Relaxed point defects in GaAlCu2O4 (C2/c)

Each is one defect in a periodic cell, named by the atoms that it adds and removes. Nearby atoms may have rearranged, and its site needn't be the most stable one. Unless it was free, the lattice is the bulk crystal's, which may come from another functional.

One O vacancy (Al12Cu24Ga12O47, charge +2), loosely relaxed in r2SCAN:
95
Lattice="2.8558 0 -9.6427 5.923 8.7288 0.0085 5.923 -8.7288 0.0085" pbc="T T T"
O 9.597 -6.535 -8.969
O 9.609 -0.683 -8.979
O 9.615 5.146 -8.981
O 9.611 -3.697 -8.903
O 3.675 -0.744 -8.906
O 9.615 2.135 -8.908
Ga 8.354 -7.999 -8.592
Cu 5.467 -3.668 -8.46
Al 8.445 -5.106 -8.428
Cu 11.392 -3.614 -8.406
Ga 8.416 -2.167 -8.43
Cu 11.386 -0.703 -8.427
Al 8.432 0.714 -8.422
Cu 5.43 2.11 -8.38
Cu 11.401 2.137 -8.382
Ga 8.417 3.639 -8.431
Al 8.443 6.521 -8.432
Cu 5.436 -0.661 -8.33
O 7.243 -3.716 -7.928
O 7.232 -0.674 -7.857
O 13.198 -0.728 -7.902
O 7.23 2.124 -7.933
O 7.241 5.16 -7.866
O 7.291 -6.573 -7.823
O 8.868 -5.188 -6.563
O 8.923 0.68 -6.576
O 8.882 6.521 -6.573
O 8.883 -2.131 -6.509
O 8.871 3.69 -6.511
Cu 4.732 0.669 -6.055
Cu 10.722 0.717 -6.086
Al 7.552 -6.38 -5.987
Ga 7.698 -3.599 -6.013
Cu 10.649 -2.195 -5.987
Cu 4.727 -2.081 -6.027
Al 7.723 -0.695 -6.005
Ga 7.719 2.158 -6.009
Cu 4.721 3.532 -6.029
Cu 10.625 3.671 -5.972
Al 7.687 5.069 -6.016
Ga 7.606 7.874 -6.002
O 12.566 0.778 -5.597
O 6.513 -2.104 -5.524
O 6.504 3.662 -5.529
O 6.465 -5.062 -5.432
O 6.559 0.683 -5.447
O 6.49 6.449 -5.448
O 8.177 -6.493 -4.219
O 8.191 -0.684 -4.154
O 8.172 5.136 -4.173
O 8.176 -3.682 -4.099
O 2.268 -0.77 -4.148
O 8.192 2.141 -4.084
Cu 4.058 -0.698 -3.678
Cu 4.043 2.152 -3.738
Ga 7.027 -7.987 -3.607
Al 6.988 -5.069 -3.585
Cu 4.021 -3.64 -3.621
Cu 9.953 -3.622 -3.565
Ga 6.994 -2.156 -3.594
Cu 9.971 -0.718 -3.646
Al 7.003 0.717 -3.607
Cu 9.976 2.187 -3.595
Ga 6.991 3.634 -3.601
Al 6.992 6.505 -3.598
O 5.839 -6.498 -3.081
O 5.802 -3.673 -3.102
O 11.763 -0.769 -3.15
O 5.804 -0.672 -3.053
O 5.795 2.126 -3.13
O 5.807 5.135 -3.039
O 7.469 -5.139 -1.751
O 7.447 0.683 -1.755
O 7.47 6.5 -1.758
O 7.468 -2.128 -1.673
O 1.56 0.778 -1.696
O 7.466 3.683 -1.679
Cu 9.224 0.735 -1.265
Al 6.293 -6.525 -1.226
Ga 6.281 -3.637 -1.186
Cu 3.32 -2.204 -1.222
Cu 9.251 -2.158 -1.155
Al 6.275 -0.711 -1.191
Cu 3.332 0.729 -1.168
Ga 6.274 2.173 -1.194
Cu 9.247 3.617 -1.161
Cu 3.32 3.655 -1.22
Al 6.285 5.096 -1.191
Ga 6.296 7.983 -1.232
O 11.014 0.777 -0.786
O 5.092 -2.136 -0.7
O 5.094 3.691 -0.702
O 5.106 -5.161 -0.626
O 5.095 0.68 -0.63
O 5.112 6.52 -0.629

One Ga vacancy (Al12Cu24Ga11O48, charge -3), relaxed in r2SCAN:
95
Lattice="2.8558 0 -9.6427 5.923 8.7288 0.0085 5.923 -8.7288 0.0085" pbc="T T T"
O 9.688 -6.351 -9.063
O 3.767 -0.95 -8.973
O 9.598 -0.671 -8.996
O 9.598 5.084 -8.996
O 9.6 -3.649 -8.917
O 9.602 2.115 -8.922
Cu 5.459 -3.639 -8.46
Cu 5.455 2.195 -8.475
Al 8.424 -5.215 -8.43
Cu 11.388 -3.639 -8.401
Ga 8.424 -2.18 -8.43
Cu 5.468 -0.758 -8.419
Cu 11.38 -0.758 -8.444
Al 8.424 0.709 -8.43
Cu 11.392 2.197 -8.387
Ga 8.423 3.643 -8.43
Al 8.424 6.588 -8.431
O 7.246 -3.647 -7.943
O 13.081 -0.951 -7.887
O 7.25 -0.671 -7.864
O 7.244 2.115 -7.938
O 7.248 5.084 -7.865
O 7.158 -6.351 -7.796
O 8.911 -5.116 -6.567
O 8.897 0.677 -6.576
O 8.908 6.465 -6.57
O 8.902 -2.119 -6.495
O 8.9 3.668 -6.493
O 2.993 0.797 -6.332
Al 7.731 -6.571 -6.084
Cu 4.755 -2.191 -6.059
Cu 4.755 3.635 -6.053
Ga 7.749 8.061 -6.129
Ga 7.713 -3.665 -6.035
Cu 10.694 -2.175 -5.992
Al 7.718 -0.715 -6.019
Cu 4.75 0.733 -5.971
Cu 10.673 0.727 -6.036
Ga 7.716 2.172 -6.02
Cu 10.688 3.636 -5.987
Al 7.711 5.123 -6.025
O 6.536 -2.122 -5.531
O 6.543 0.678 -5.46
O 12.432 0.785 -5.507
O 6.536 3.677 -5.528
O 6.531 -5.11 -5.434
O 6.537 6.484 -5.445
O 8.168 -6.473 -4.152
O 8.179 -0.674 -4.161
O 8.178 5.127 -4.164
O 8.181 -3.666 -4.096
O 2.251 -0.788 -4.109
O 8.181 2.128 -4.088
Ga 6.996 -7.993 -3.607
Al 6.995 -5.11 -3.608
Cu 4.03 -3.628 -3.634
Cu 9.961 -3.628 -3.586
Ga 6.995 -2.176 -3.609
Cu 4.028 -0.717 -3.606
Cu 9.963 -0.718 -3.612
Al 6.996 0.714 -3.609
Cu 4.021 2.183 -3.649
Cu 9.97 2.182 -3.569
Ga 6.996 3.653 -3.609
Al 6.996 6.557 -3.609
O 5.823 -6.474 -3.064
O 5.809 -3.666 -3.122
O 11.74 -0.789 -3.108
O 5.812 -0.674 -3.057
O 5.81 2.128 -3.13
O 5.812 5.127 -3.055
O 7.458 -5.11 -1.783
O 7.446 0.677 -1.758
O 7.452 6.484 -1.773
O 7.455 -2.122 -1.686
O 1.56 0.785 -1.709
O 7.455 3.677 -1.69
Ga 6.276 -3.665 -1.183
Cu 3.296 -2.176 -1.225
Cu 9.236 -2.191 -1.16
Al 6.272 -0.716 -1.199
Cu 3.319 0.727 -1.18
Cu 9.24 0.73 -1.245
Ga 6.275 2.173 -1.198
Cu 3.302 3.636 -1.232
Cu 9.236 3.634 -1.164
Al 6.279 5.122 -1.194
Al 6.258 -6.574 -1.132
Ga 6.243 8.061 -1.089
O 10.996 0.795 -0.882
O 5.08 -5.117 -0.65
O 5.089 -2.119 -0.723
O 5.09 3.668 -0.725
O 5.095 0.677 -0.642
O 5.083 6.464 -0.649

One Ga vacancy (Al12Cu24Ga11O48, charge -2, atomic moments summing to 1.1 μB), relaxed in r2SCAN:
95
Lattice="2.8558 0 -9.6427 5.923 8.7288 0.0085 5.923 -8.7288 0.0085" pbc="T T T"
O 9.689 -6.354 -9.062
O 3.769 -0.948 -8.971
O 9.6 -0.671 -8.996
O 9.601 5.085 -8.996
O 9.603 -3.649 -8.917
O 9.605 2.116 -8.921
Cu 5.459 -3.639 -8.461
Cu 5.457 2.202 -8.482
Al 8.424 -5.214 -8.43
Cu 11.388 -3.639 -8.4
Ga 8.424 -2.181 -8.43
Cu 5.469 -0.767 -8.42
Cu 11.379 -0.766 -8.442
Al 8.424 0.709 -8.43
Cu 11.39 2.204 -8.38
Ga 8.423 3.644 -8.43
Al 8.424 6.588 -8.43
O 7.244 -3.648 -7.943
O 13.079 -0.948 -7.889
O 7.248 -0.671 -7.865
O 7.241 2.115 -7.94
O 7.246 5.085 -7.865
O 7.157 -6.353 -7.798
O 8.912 -5.117 -6.568
O 8.898 0.678 -6.575
O 8.91 6.466 -6.57
O 8.904 -2.12 -6.495
O 8.903 3.669 -6.494
O 2.994 0.795 -6.334
Al 7.731 -6.569 -6.084
Cu 4.755 -2.192 -6.06
Cu 4.756 3.636 -6.056
Ga 7.747 8.057 -6.128
Ga 7.714 -3.665 -6.034
Cu 10.694 -2.177 -5.992
Al 7.719 -0.717 -6.019
Cu 4.746 0.733 -5.967
Cu 10.674 0.728 -6.038
Ga 7.717 2.174 -6.02
Cu 10.689 3.639 -5.986
Al 7.712 5.122 -6.025
O 6.534 -2.121 -5.532
O 6.54 0.678 -5.462
O 12.432 0.785 -5.51
O 6.534 3.676 -5.529
O 6.53 -5.111 -5.435
O 6.536 6.485 -5.445
O 8.169 -6.475 -4.152
O 8.181 -0.673 -4.16
O 8.18 5.128 -4.163
O 8.183 -3.665 -4.096
O 2.253 -0.786 -4.108
O 8.183 2.127 -4.088
Ga 6.996 -7.994 -3.608
Al 6.995 -5.109 -3.609
Cu 4.03 -3.628 -3.635
Cu 9.961 -3.628 -3.585
Ga 6.995 -2.177 -3.608
Cu 4.027 -0.719 -3.604
Cu 9.963 -0.719 -3.613
Al 6.995 0.714 -3.609
Cu 4.021 2.184 -3.65
Cu 9.971 2.183 -3.569
Ga 6.996 3.653 -3.609
Al 6.995 6.556 -3.609
O 5.822 -6.476 -3.065
O 5.807 -3.666 -3.122
O 11.738 -0.787 -3.109
O 5.81 -0.673 -3.057
O 5.808 2.127 -3.13
O 5.811 5.127 -3.055
O 7.459 -5.111 -1.782
O 7.449 0.678 -1.756
O 7.454 6.485 -1.772
O 7.458 -2.122 -1.686
O 1.56 0.784 -1.706
O 7.458 3.677 -1.689
Cu 9.243 0.731 -1.25
Ga 6.276 -3.664 -1.184
Cu 3.296 -2.178 -1.225
Cu 9.237 -2.192 -1.159
Al 6.272 -0.718 -1.199
Cu 3.317 0.727 -1.178
Ga 6.273 2.175 -1.198
Cu 3.302 3.638 -1.233
Cu 9.236 3.635 -1.162
Al 6.279 5.122 -1.194
Al 6.259 -6.572 -1.133
Ga 6.245 8.057 -1.089
O 10.995 0.794 -0.881
O 5.086 -2.12 -0.722
O 5.087 3.669 -0.725
O 5.079 -5.118 -0.649
O 5.093 0.677 -0.642
O 5.082 6.466 -0.648

One Al vacancy (Al11Cu24Ga12O48, charge -3), relaxed in r2SCAN:
95
Lattice="2.8558 0 -9.6427 5.923 8.7288 0.0085 5.923 -8.7288 0.0085" pbc="T T T"
O 9.723 -6.685 -9.101
O 9.72 -3.473 -8.999
O 9.597 -0.634 -8.995
O 9.584 5.136 -9
O 3.672 -0.801 -8.925
O 9.591 2.149 -8.925
Cu 5.478 2.142 -8.488
Ga 8.421 -7.857 -8.429
Cu 5.427 -3.564 -8.435
Cu 11.415 -3.563 -8.425
Ga 8.421 -2.239 -8.429
Cu 5.461 -0.715 -8.41
Cu 11.381 -0.716 -8.45
Al 8.421 0.711 -8.429
Cu 11.364 2.145 -8.372
Ga 8.421 3.653 -8.429
Al 8.42 6.55 -8.429
O 7.121 -3.473 -7.859
O 13.169 -0.801 -7.933
O 7.245 -0.634 -7.864
O 7.251 2.148 -7.933
O 7.257 5.136 -7.859
O 7.12 -6.684 -7.756
O 8.897 0.696 -6.569
O 8.9 6.488 -6.569
O 8.911 -2.099 -6.487
O 2.988 0.753 -6.491
O 8.901 3.69 -6.5
O 8.91 -5.158 -6.352
Al 7.726 -6.505 -6.054
Ga 7.747 -3.701 -6.097
Cu 4.761 -2.178 -6.042
Cu 10.685 -2.178 -5.996
Al 7.712 -0.727 -6.025
Cu 4.761 0.726 -6
Cu 10.677 0.715 -6.026
Ga 7.719 2.173 -6.018
Cu 4.745 3.633 -6.009
Cu 10.681 3.633 -5.984
Al 7.721 5.108 -6.016
Ga 7.713 8.005 -6.035
O 6.532 -2.105 -5.501
O 6.538 0.692 -5.456
O 12.448 0.735 -5.481
O 6.543 3.689 -5.533
O 6.538 6.485 -5.458
O 6.51 -5.147 -5.437
O 8.178 -0.657 -4.163
O 8.178 5.134 -4.16
O 8.165 -6.525 -4.142
O 8.17 -3.675 -4.089
O 2.258 -0.807 -4.104
O 8.178 2.138 -4.087
Ga 6.993 -7.996 -3.608
Al 6.993 -5.107 -3.608
Cu 4.037 -3.638 -3.621
Cu 9.95 -3.639 -3.595
Ga 6.993 -2.19 -3.608
Cu 4.035 -0.727 -3.592
Cu 9.95 -0.728 -3.624
Al 6.993 0.71 -3.607
Cu 4.021 2.185 -3.647
Cu 9.966 2.185 -3.57
Ga 6.994 3.646 -3.608
Al 6.993 6.533 -3.608
O 5.822 -6.525 -3.073
O 5.816 -3.675 -3.127
O 11.727 -0.807 -3.112
O 5.808 -0.657 -3.053
O 5.808 2.138 -3.128
O 5.809 5.134 -3.056
O 7.477 -5.147 -1.779
O 7.448 0.693 -1.759
O 7.448 6.485 -1.757
O 7.454 -2.104 -1.715
O 1.538 0.736 -1.735
O 7.443 3.689 -1.683
Al 6.26 -6.505 -1.161
Cu 3.301 -2.177 -1.219
Cu 9.224 -2.176 -1.173
Al 6.275 -0.726 -1.192
Cu 3.308 0.717 -1.189
Cu 9.225 0.728 -1.216
Ga 6.267 2.174 -1.198
Cu 3.306 3.634 -1.233
Cu 9.241 3.633 -1.204
Al 6.265 5.109 -1.2
Ga 6.272 8.006 -1.181
Ga 6.24 -3.702 -1.118
O 5.076 -5.158 -0.863
O 5.075 -2.099 -0.729
O 10.998 0.753 -0.725
O 5.085 3.69 -0.715
O 5.088 0.696 -0.647
O 5.086 6.488 -0.646

One Al vacancy (Al11Cu24Ga12O48, charge -2, atomic moments summing to 1.1 μB), relaxed in r2SCAN:
95
Lattice="2.8558 0 -9.6427 5.923 8.7288 0.0085 5.923 -8.7288 0.0085" pbc="T T T"
O 9.724 -6.682 -9.099
O 9.722 -3.476 -8.996
O 9.599 -0.635 -8.994
O 9.587 5.136 -8.999
O 3.675 -0.8 -8.925
O 9.593 2.149 -8.924
Cu 11.382 -0.718 -8.451
Cu 5.48 2.13 -8.496
Ga 8.421 -7.859 -8.429
Cu 5.427 -3.555 -8.433
Cu 11.415 -3.555 -8.427
Ga 8.421 -2.239 -8.429
Cu 5.46 -0.716 -8.409
Al 8.421 0.71 -8.429
Cu 11.362 2.131 -8.363
Ga 8.421 3.653 -8.429
Al 8.42 6.551 -8.429
O 7.12 -3.476 -7.862
O 13.167 -0.799 -7.934
O 7.243 -0.635 -7.864
O 7.248 2.149 -7.934
O 7.254 5.136 -7.86
O 7.119 -6.682 -7.759
O 8.899 0.695 -6.569
O 8.902 6.489 -6.57
O 8.913 -2.1 -6.488
O 2.99 0.754 -6.492
O 8.904 3.689 -6.499
O 8.912 -5.157 -6.356
Al 7.726 -6.507 -6.054
Ga 7.745 -3.698 -6.098
Cu 4.762 -2.176 -6.044
Cu 10.685 -2.176 -5.995
Al 7.712 -0.727 -6.024
Cu 4.76 0.725 -5.999
Cu 10.677 0.713 -6.026
Ga 7.719 2.172 -6.018
Cu 4.74 3.632 -6.005
Cu 10.682 3.633 -5.984
Al 7.721 5.109 -6.017
Ga 7.714 8.005 -6.034
O 6.531 -2.107 -5.502
O 6.536 0.693 -5.457
O 12.447 0.736 -5.481
O 6.538 3.688 -5.535
O 6.536 6.484 -5.459
O 6.509 -5.146 -5.44
O 8.18 -0.658 -4.163
O 8.18 5.132 -4.159
O 8.166 -6.523 -4.142
O 8.172 -3.675 -4.088
O 2.26 -0.806 -4.104
O 8.181 2.14 -4.086
Ga 6.993 -7.997 -3.608
Al 6.993 -5.106 -3.608
Cu 4.038 -3.637 -3.623
Cu 9.949 -3.637 -3.594
Ga 6.993 -2.188 -3.608
Cu 4.036 -0.728 -3.592
Cu 9.95 -0.728 -3.625
Al 6.993 0.71 -3.607
Cu 4.02 2.184 -3.648
Cu 9.967 2.184 -3.569
Ga 6.994 3.646 -3.608
Al 6.993 6.534 -3.608
O 5.82 -6.523 -3.073
O 5.814 -3.676 -3.127
O 11.725 -0.807 -3.112
O 5.806 -0.657 -3.053
O 5.806 2.14 -3.129
O 5.807 5.132 -3.057
O 7.477 -5.145 -1.776
O 7.451 0.694 -1.759
O 7.45 6.484 -1.757
O 7.455 -2.106 -1.714
O 1.539 0.737 -1.735
O 7.448 3.689 -1.68
Al 6.261 -6.507 -1.161
Cu 3.301 -2.175 -1.221
Cu 9.224 -2.174 -1.172
Al 6.274 -0.726 -1.192
Cu 3.308 0.715 -1.188
Cu 9.226 0.726 -1.216
Ga 6.267 2.172 -1.197
Cu 3.305 3.634 -1.232
Cu 9.246 3.632 -1.209
Al 6.265 5.11 -1.199
Ga 6.272 8.005 -1.182
Ga 6.242 -3.698 -1.118
O 5.075 -5.157 -0.859
O 5.073 -2.101 -0.728
O 10.997 0.754 -0.723
O 5.083 3.689 -0.716
O 5.087 0.696 -0.646
O 5.084 6.489 -0.646

One interstitial O atom (Al12Cu24Ga12O49, charge -2), loosely relaxed in r2SCAN:
97
Lattice="2.8558 0 -9.6427 5.923 8.7288 0.0085 5.923 -8.7288 0.0085" pbc="T T T"
O 6.036 -2.162 -9.147
O 9.607 -6.51 -8.99
O 9.546 -0.696 -9.002
O 9.543 5.109 -8.97
O 9.551 -3.672 -8.923
O 3.614 -0.745 -8.902
O 9.611 2.139 -8.918
Ga 7.903 -2.169 -8.591
Ga 8.386 -8.004 -8.43
Al 8.463 -5.121 -8.412
Cu 11.318 -3.579 -8.365
Cu 11.304 -0.798 -8.422
Al 8.463 0.72 -8.413
Cu 5.46 2.105 -8.429
Cu 11.392 2.26 -8.37
Ga 8.397 3.657 -8.429
Al 8.406 6.53 -8.424
Cu 5.406 -3.828 -8.341
Cu 5.406 -0.531 -8.287
O 7.263 -6.539 -7.856
O 13.105 -0.796 -7.922
O 7.26 2.169 -7.934
O 7.194 5.151 -7.859
O 7.24 -3.884 -7.827
O 7.241 -0.485 -7.761
O 8.878 6.497 -6.577
O 8.947 -5.197 -6.545
O 8.849 -2.125 -6.546
O 8.95 0.73 -6.542
O 2.965 0.752 -6.503
O 8.89 3.708 -6.498
Cu 10.644 -2.169 -6.068
Al 7.735 -6.544 -6.008
Ga 7.767 -3.654 -6.013
Cu 4.749 -2.185 -6.046
Al 7.749 -0.694 -6.012
Cu 4.782 0.7 -6.044
Cu 10.702 0.766 -6.016
Ga 7.736 2.182 -6.015
Cu 4.777 3.589 -6.029
Cu 10.712 3.671 -6.043
Al 7.699 5.111 -6.021
Ga 7.701 7.985 -6.02
O 6.538 -2.126 -5.526
O 12.469 0.779 -5.506
O 6.543 3.685 -5.519
O 6.496 6.498 -5.463
O 6.56 -5.166 -5.438
O 6.558 0.712 -5.432
O 8.203 -0.668 -4.17
O 8.17 5.149 -4.18
O 8.2 -6.514 -4.148
O 8.204 -3.696 -4.097
O 2.253 -0.785 -4.115
O 8.203 2.15 -4.079
Ga 7.017 -8 -3.598
Al 7.009 -5.113 -3.613
Cu 9.973 -3.657 -3.579
Cu 4.036 -3.591 -3.606
Ga 7 -2.172 -3.62
Cu 4.05 -0.77 -3.57
Cu 9.966 -0.71 -3.625
Al 7.015 0.725 -3.61
Cu 4.055 2.16 -3.63
Cu 9.984 2.202 -3.576
Ga 7.017 3.653 -3.6
Al 6.979 6.533 -3.618
O 5.85 -3.705 -3.142
O 11.737 -0.765 -3.112
O 5.856 -0.655 -3.077
O 5.836 2.14 -3.116
O 5.814 5.124 -3.053
O 5.837 -6.505 -3.045
O 7.48 -5.153 -1.759
O 7.483 0.693 -1.758
O 7.438 6.494 -1.809
O 7.544 -2.123 -1.728
O 1.554 0.775 -1.686
O 7.475 3.694 -1.676
Cu 3.378 -2.198 -1.448
Al 6.284 -6.534 -1.191
Ga 6.341 -3.643 -1.19
Cu 9.295 -2.166 -1.204
Al 6.328 -0.715 -1.203
Cu 3.34 0.729 -1.173
Cu 9.255 0.745 -1.231
Ga 6.287 2.175 -1.191
Cu 3.33 3.612 -1.245
Cu 9.263 3.651 -1.16
Al 6.299 5.109 -1.188
Ga 6.32 7.985 -1.181
O 5.203 -2.138 -0.932
O 11.026 0.778 -0.72
O 5.098 3.682 -0.73
O 5.117 -5.152 -0.642
O 5.117 0.689 -0.647
O 5.118 6.499 -0.639

One interstitial O atom (Al12Cu24Ga12O49, charge -1, atomic moments summing to 1 μB), loosely relaxed in r2SCAN:
97
Lattice="2.8558 0 -9.6427 5.923 8.7288 0.0085 5.923 -8.7288 0.0085" pbc="T T T"
O 5.99 -2.113 -9.063
O 9.618 -6.515 -8.991
O 9.546 -0.699 -8.992
O 9.561 5.107 -8.98
O 9.562 -3.675 -8.92
O 3.637 -0.741 -8.904
O 9.615 2.143 -8.917
Ga 7.988 -2.163 -8.548
Ga 8.383 -8.004 -8.438
Al 8.467 -5.124 -8.419
Cu 5.427 -3.831 -8.384
Cu 11.331 -3.579 -8.372
Cu 11.313 -0.793 -8.423
Al 8.467 0.729 -8.414
Cu 5.467 2.165 -8.443
Cu 11.396 2.228 -8.384
Ga 8.399 3.659 -8.433
Al 8.416 6.53 -8.427
Cu 5.425 -0.504 -8.291
O 7.261 -6.535 -7.862
O 7.244 -3.868 -7.858
O 13.118 -0.794 -7.929
O 7.255 2.168 -7.936
O 7.206 5.15 -7.865
O 7.238 -0.484 -7.768
O 8.938 -5.189 -6.553
O 8.843 -2.125 -6.557
O 8.886 6.496 -6.579
O 8.942 0.727 -6.543
O 2.978 0.752 -6.512
O 8.901 3.707 -6.504
Cu 10.644 -2.169 -6.069
Al 7.734 -6.544 -6.013
Ga 7.757 -3.655 -6.016
Cu 4.74 -2.192 -6.016
Al 7.744 -0.693 -6.006
Cu 4.766 0.716 -6.004
Cu 10.7 0.757 -6.018
Ga 7.735 2.184 -6.012
Cu 4.769 3.611 -6.03
Cu 10.701 3.66 -6.016
Al 7.702 5.11 -6.023
Ga 7.703 7.982 -6.022
O 6.552 -5.161 -5.45
O 6.533 -2.128 -5.529
O 12.472 0.776 -5.515
O 6.542 3.685 -5.527
O 6.499 6.497 -5.467
O 6.543 0.706 -5.438
O 8.195 -6.511 -4.157
O 8.193 -0.671 -4.169
O 8.172 5.145 -4.18
O 8.197 -3.695 -4.101
O 2.259 -0.787 -4.113
O 8.198 2.143 -4.082
Ga 7.014 -8.001 -3.604
Al 7.004 -5.112 -3.615
Cu 9.969 -3.65 -3.585
Cu 4.033 -3.605 -3.607
Ga 6.998 -2.175 -3.615
Cu 4.046 -0.766 -3.568
Cu 9.962 -0.713 -3.628
Al 7.009 0.721 -3.606
Cu 4.046 2.176 -3.627
Cu 9.979 2.187 -3.575
Ga 7.013 3.65 -3.604
Al 6.98 6.53 -3.619
O 5.833 -6.507 -3.052
O 5.84 -3.704 -3.136
O 11.737 -0.769 -3.117
O 5.843 -0.664 -3.067
O 5.828 2.137 -3.119
O 5.812 5.124 -3.057
O 7.479 -5.154 -1.762
O 7.478 0.686 -1.755
O 7.444 6.49 -1.803
O 7.531 -2.126 -1.718
O 1.561 0.773 -1.691
O 7.478 3.688 -1.681
Cu 3.363 -2.209 -1.391
Cu 3.331 3.618 -1.252
Al 6.288 -6.539 -1.199
Ga 6.337 -3.647 -1.189
Cu 9.288 -2.165 -1.196
Al 6.319 -0.721 -1.198
Cu 9.254 0.73 -1.234
Cu 3.35 0.752 -1.196
Ga 6.29 2.174 -1.196
Cu 9.266 3.622 -1.178
Al 6.294 5.104 -1.197
Ga 6.316 7.984 -1.192
O 5.182 -2.147 -0.879
O 11.029 0.774 -0.721
O 5.099 3.681 -0.729
O 5.118 -5.159 -0.643
O 5.115 0.689 -0.642
O 5.121 6.5 -0.637

One interstitial Ga atom (Al12Cu24Ga13O48, charge +3), loosely relaxed in r2SCAN:
97
Lattice="2.8558 0 -9.6427 5.923 8.7288 0.0085 5.923 -8.7288 0.0085" pbc="T T T"
Ga 5.091 -2.163 -9.466
O 9.595 -6.516 -8.984
O 3.725 -0.825 -8.951
O 9.592 -0.68 -8.986
O 9.653 5.19 -9.013
O 9.597 -3.683 -8.911
O 9.592 2.151 -8.911
Cu 11.368 -0.731 -8.458
Ga 8.363 -7.945 -8.425
Al 8.433 -5.104 -8.421
Cu 11.378 -3.63 -8.41
Ga 8.425 -2.171 -8.423
Al 8.431 0.712 -8.422
Cu 11.364 2.122 -8.371
Cu 5.44 2.224 -8.443
Ga 8.357 3.607 -8.423
Al 8.321 6.536 -8.416
Cu 5.448 -4.044 -8.206
Cu 5.447 -0.329 -8.159
O 13.165 -0.755 -7.959
O 7.215 -6.487 -7.859
O 7.246 -3.71 -7.914
O 7.214 2.122 -7.932
O 7.242 5.124 -7.891
O 7.242 -0.654 -7.845
O 8.899 -5.147 -6.569
O 8.896 0.691 -6.568
O 8.896 6.502 -6.605
O 8.887 -2.128 -6.51
O 2.977 0.775 -6.533
O 8.904 3.693 -6.527
Cu 4.741 -2.185 -6.05
Al 7.709 -6.523 -6.006
Ga 7.731 -3.644 -5.994
Cu 10.673 -2.188 -6.013
Al 7.717 -0.709 -5.998
Cu 10.669 0.709 -6.02
Cu 4.737 0.8 -5.959
Ga 7.712 2.167 -6.005
Cu 10.663 3.602 -5.954
Cu 4.749 3.651 -6.037
Al 7.715 5.102 -6.023
Ga 7.713 7.998 -6.021
O 6.517 -5.144 -5.454
O 6.514 -2.133 -5.538
O 6.512 0.693 -5.455
O 12.459 0.769 -5.526
O 6.538 3.692 -5.536
O 6.535 6.5 -5.496
O 8.187 -6.501 -4.161
O 8.166 -0.677 -4.165
O 8.189 5.147 -4.165
O 8.171 -3.687 -4.088
O 2.261 -0.787 -4.097
O 8.186 2.135 -4.088
Cu 4.046 -3.687 -3.681
Cu 9.944 -0.753 -3.668
Al 6.975 6.528 -3.67
Ga 7.011 -7.979 -3.617
Al 6.996 -5.111 -3.604
Cu 9.956 -3.617 -3.599
Ga 6.987 -2.171 -3.611
Cu 4.051 -0.701 -3.64
Al 6.993 0.716 -3.604
Cu 4.033 2.204 -3.623
Cu 9.965 2.152 -3.575
Ga 7.007 3.639 -3.616
O 11.734 -0.797 -3.15
O 5.803 -3.695 -3.121
O 5.799 -0.674 -3.053
O 5.81 2.148 -3.116
O 5.818 5.159 -3.069
O 5.813 -6.514 -3.046
O 7.463 -5.147 -1.753
O 7.45 0.687 -1.753
Cu 3.531 -2.197 -1.687
O 7.462 -2.132 -1.691
O 1.515 0.747 -1.68
O 7.45 3.702 -1.676
O 7.481 6.5 -1.699
Al 6.192 5.06 -1.261
Ga 6.128 8.049 -1.283
Al 6.276 -6.518 -1.201
Ga 6.304 -3.66 -1.194
Cu 9.238 -2.194 -1.188
Al 6.29 -0.703 -1.198
Cu 3.303 0.726 -1.168
Cu 9.208 0.751 -1.204
Ga 6.272 2.16 -1.199
Cu 3.303 3.644 -1.216
Cu 9.239 3.613 -1.18
O 5.121 -2.137 -0.735
O 10.99 0.79 -0.684
O 5.083 3.692 -0.689
O 5.085 -5.141 -0.632
O 5.078 0.682 -0.631
O 5.106 6.5 -0.647
